Relaxed surfaces of Al2Te3 (Cmc21)

Miller indices refer to the conventional cell with roughly a = 12.8 Å, b = 7.4 Å, c = 7.0 Å. A slab's termination, or an adsorbate's site, needn't be the most stable one. Unless it was free, the lattice is the bulk crystal's, which may come from another functional.

A (110) slab (8 Al and 12 Te atoms), relaxed in r2SCAN with the first 6 atoms held:
20
Lattice="6.9788 0 0 0 7.3566 0 0 0 25.0041" pbc="T T F"
Al 0 1.068 11.386
Te 6.045 6.039 11.41
Te 2.679 1.024 11.477
Te 6.168 2.427 13.527
Al 3.489 2.383 13.618
Te 2.556 4.768 13.594
Te 6.179 5.793 6.919
Te 2.62 1.079 7.23
Al 3.912 6.346 7.844
Te 6.196 2.355 9.21
Al 6.91 4.941 9.249
Al 3.53 2.31 9.301
Te 2.627 4.786 9.493
Te 6.116 6.022 15.511
Al 0.04 1.141 15.703
Te 2.707 1.096 15.794
Al 3.421 5.867 15.755
Al 0.422 4.461 17.161
Te 6.109 2.372 17.774
Te 2.69 5.014 18.085
